Relaxed surfaces of NpNi4Pt (F-43m)

Miller indices refer to the conventional cell with roughly a = 6.9 Å. A slab's termination, or an adsorbate's site, needn't be the most stable one. Unless it was free, the lattice is the bulk crystal's, which may come from another functional.

A (111) slab (12 Ni, 3 Np and 3 Pt atoms, net moment 5 μB), relaxed in r2SCAN with the first 6 atoms held:
18
Lattice="4.8654 0 0 -2.4327 4.2136 0 0 0 25.7243" pbc="T T F"
Ni 2.433 0.011 11.623
Ni 1.226 2.101 11.623
Ni 3.64 2.101 11.623
Pt 0 0 13.109
Ni 2.433 1.405 13.594
Np 0 2.809 14.102
Ni 0 1.399 7.704
Ni -1.221 3.514 7.704
Ni 1.221 3.514 7.704
Pt 2.433 1.405 8.344
Ni 0 2.809 9.644
Np 0 0 10.117
Ni 1.215 0.702 15.598
Ni 3.65 0.702 15.598
Ni 2.433 2.81 15.598
Pt 0 2.809 17.094
Ni 0 0 17.516
Np 2.433 1.405 18.029

A (111) slab (12 Ni, 3 Np and 3 Pt atoms, net moment 4.5 μB), relaxed in r2SCAN with the first 6 atoms held:
18
Lattice="4.8654 0 0 -2.4327 4.2136 0 0 0 25.732" pbc="T T F"
Pt 0 0 11.623
Ni 2.433 1.405 12.108
Np 0 2.809 12.616
Ni 1.207 0.697 14.109
Ni 3.658 0.697 14.109
Ni 2.433 2.82 14.109
Pt 2.433 1.405 7.95
Ni 0 2.809 8.196
Np 0 0 8.489
Ni -1.216 2.107 10.169
Ni 1.216 2.107 10.169
Ni 0 4.213 10.169
Pt 0 2.809 15.521
Ni 0 0 16.068
Np 2.433 1.405 16.628
Ni 0 1.404 17.986
Ni -1.217 3.512 17.986
Ni 1.217 3.512 17.986

A (110) slab (20 Ni, 5 Np and 5 Pt atoms, net moment 8.3 μB), relaxed in r2SCAN:
30
Lattice="4.8654 0 0 0 6.8808 0 0 0 27.4449" pbc="T T F"
Ni 0 2.48 7.926
Np 0 6.845 8.683
Pt 2.433 1.864 8.974
Ni 1.237 4.264 8.98
Ni 3.628 4.264 8.98
Ni 2.433 6.101 9.968
Ni 0 2.61 10.167
Pt 0 5.219 11.185
Ni 1.223 0.837 11.253
Ni 3.643 0.837 11.253
Np 2.433 3.458 11.366
Ni 0 2.552 12.548
Ni 2.433 6.031 12.479
Pt 2.433 1.66 13.722
Ni 1.201 4.292 13.722
Ni 3.664 4.292 13.722
Np 0 6.853 13.722
Ni 0 2.552 14.897
Ni 2.433 6.031 14.966
Np 2.433 3.458 16.079
Ni 1.223 0.837 16.191
Ni 3.643 0.837 16.191
Pt 0 5.219 16.26
Ni 0 2.61 17.278
Ni 2.433 6.101 17.477
Pt 2.433 1.864 18.471
Ni 1.237 4.264 18.465
Ni 3.628 4.264 18.465
Np 0 6.845 18.762
Ni 0 2.48 19.519

A (311) slab (20 Ni, 5 Np and 5 Pt atoms, net moment 8 μB), relaxed in r2SCAN with the first 11 atoms held:
30
Lattice="4.8654 0 0 -2.4327 8.0684 0 0 0 24.8972" pbc="T T F"
Ni 1.226 2.564 10.77
Ni 3.64 2.564 10.77
Ni 0 6.596 10.754
Pt 2.433 5.134 11.023
Ni 2.433 0.745 11.799
Np 0 4.401 12.579
Ni 2.433 2.928 12.829
Ni -1.226 6.965 12.845
Ni 1.226 6.965 12.845
Pt 0 1.467 13.098
Ni 2.433 5.146 13.874
Ni 0 0.018 7.872
Np 2.433 3.638 8.377
Ni 0 2.117 8.776
Ni -1.216 6.292 8.758
Ni 1.216 6.292 8.758
Pt 2.433 0.698 8.872
Ni 0 4.413 9.674
Np 0 0.001 10.567
Np 2.433 0.685 14.562
Ni 1.199 3.33 14.906
Ni 3.666 3.33 14.906
Ni 2.433 7.256 14.906
Pt 0 5.788 15.462
Ni 0 1.431 15.915
Ni 0 3.47 16.948
Np 2.433 5.081 16.889
Ni -1.167 7.75 16.872
Ni 1.167 7.75 16.872
Pt 2.433 2.111 16.955

A (100) slab (24 Ni, 6 Np and 6 Pt atoms, net moment 10.7 μB), relaxed in r2SCAN:
36
Lattice="6.8808 0 0 0 6.8808 0 0 0 25.6212" pbc="T T F"
Pt 5.161 1.72 8.037
Ni 2.707 0.99 8.626
Ni 0.734 2.45 8.626
Ni 5.879 4.182 8.623
Ni 4.442 6.139 8.623
Np 3.311 3.553 9.229
Np 0.129 6.768 9.229
Ni 0.839 4.298 10.216
Ni 2.601 6.024 10.216
Ni 4.296 0.84 10.343
Ni 6.025 2.6 10.343
Pt 1.72 1.72 11.061
Pt 5.161 5.161 11.079
Ni 2.57 4.291 11.943
Ni 0.87 6.03 11.943
Ni 6.059 0.848 11.976
Ni 4.262 2.592 11.976
Np 3.446 0 12.811
Np 6.875 3.44 12.811
Ni 4.262 4.288 13.645
Ni 6.059 6.033 13.645
Ni 0.87 0.851 13.679
Ni 2.57 2.589 13.679
Pt 5.161 1.72 14.542
Pt 1.72 5.161 14.561
Ni 6.025 4.281 15.278
Ni 4.296 6.041 15.278
Ni 2.601 0.857 15.405
Ni 0.839 2.583 15.405
Np 0.129 0.113 16.393
Np 3.311 3.328 16.393
Ni 4.442 0.742 16.998
Ni 5.879 2.699 16.998
Ni 0.734 4.43 16.995
Ni 2.707 5.891 16.995
Pt 5.161 5.161 17.584

A (331) slab (28 Ni, 7 Np and 7 Pt atoms, net moment 11.8 μB), relaxed in r2SCAN with the first 18 atoms held:
42
Lattice="4.8654 0 0 2.4327 10.604 0 0 0 27.1209" pbc="T T F"
Ni 1.226 1.389 11.59
Ni 3.64 1.389 11.59
Ni 2.433 6.702 11.578
Pt 2.433 9.488 12.181
Ni 4.865 3.357 12.386
Np 4.865 7.813 12.575
Ni 2.433 0.004 13.157
Ni 3.658 5.296 13.169
Ni 6.072 5.296 13.169
Pt 2.433 2.791 13.759
Ni 2.433 7.264 13.964
Np 4.865 1.116 14.154
Ni 4.865 3.911 14.735
Ni 3.64 9.202 14.747
Ni 6.091 9.202 14.747
Pt 4.865 6.697 15.338
Ni 2.433 0.567 15.543
Np 2.433 5.023 15.733
Ni 4.866 2.166 7.943
Ni 1.244 4.138 8.541
Ni 3.627 4.139 8.542
Pt 2.434 1.825 9.123
Ni 2.436 6.173 9.245
Np 2.434 10.583 9.335
Pt 4.869 5.983 9.674
Ni 4.868 2.825 10.097
Ni 3.653 8.128 10.116
Ni 6.084 8.131 10.118
Ni 4.865 10.109 10.722
Np 2.432 4.017 11.034
Ni 1.223 2.508 16.296
Ni 3.648 2.51 16.301
Ni 2.433 7.859 16.376
Pt 4.866 0.018 16.873
Ni 4.871 4.447 17.059
Np 4.868 8.923 17.431
Ni 2.438 1.166 17.82
Ni 3.63 6.322 17.839
Ni 6.106 6.323 17.844
Pt 2.432 3.935 18.418
Np 4.868 2.144 18.868
Ni 4.865 4.804 19.274

A (211) slab (32 Ni, 8 Np and 8 Pt atoms, net moment 12.7 μB), relaxed in r2SCAN with the first 18 atoms held:
48
Lattice="4.8654 0 0 0 11.9179 0 0 0 25.8286" pbc="T T F"
Ni 2.433 10.424 11.145
Np 0 0 11.156
Ni 0 4.481 11.156
Pt 0 8.938 11.156
Ni 1.226 2.479 11.864
Ni 3.64 2.479 11.864
Ni 0 6.452 12.55
Ni 2.433 0.508 12.56
Pt 2.433 4.966 12.56
Np 2.433 7.945 12.56
Ni 1.207 10.424 13.268
Ni 3.658 10.424 13.268
Pt 0 0.993 13.965
Ni 2.433 2.479 13.954
Np 0 3.973 13.965
Ni 0 8.453 13.965
Ni 1.226 6.452 14.673
Ni 3.64 6.452 14.673
Ni 1.199 2.711 7.781
Ni 3.666 2.711 7.781
Np 0 7.919 8.288
Ni 0 0.546 8.359
Ni 2.433 6.124 8.432
Pt 0 4.918 8.492
Pt 2.433 0.76 8.849
Ni 1.201 10.463 9.104
Ni 3.664 10.463 9.104
Ni 2.433 8.431 9.665
Ni 0 2.431 9.793
Np 2.433 3.845 9.848
Ni 1.205 6.466 10.45
Ni 3.661 6.466 10.45
Np 2.433 11.89 15.297
Ni 2.433 4.479 15.356
Pt 2.433 8.883 15.396
Ni 0 10.393 15.385
Ni 1.202 2.479 16.036
Ni 3.664 2.479 16.036
Pt 0 4.898 16.738
Ni 2.433 6.403 16.774
Ni 0 0.499 16.923
Np 0 7.896 16.878
Ni 1.253 10.494 17.441
Ni 3.613 10.494 17.441
Pt 2.433 1.069 17.865
Ni 2.433 8.465 17.987
Ni 0 2.529 18.053
Np 2.433 4.058 18.178
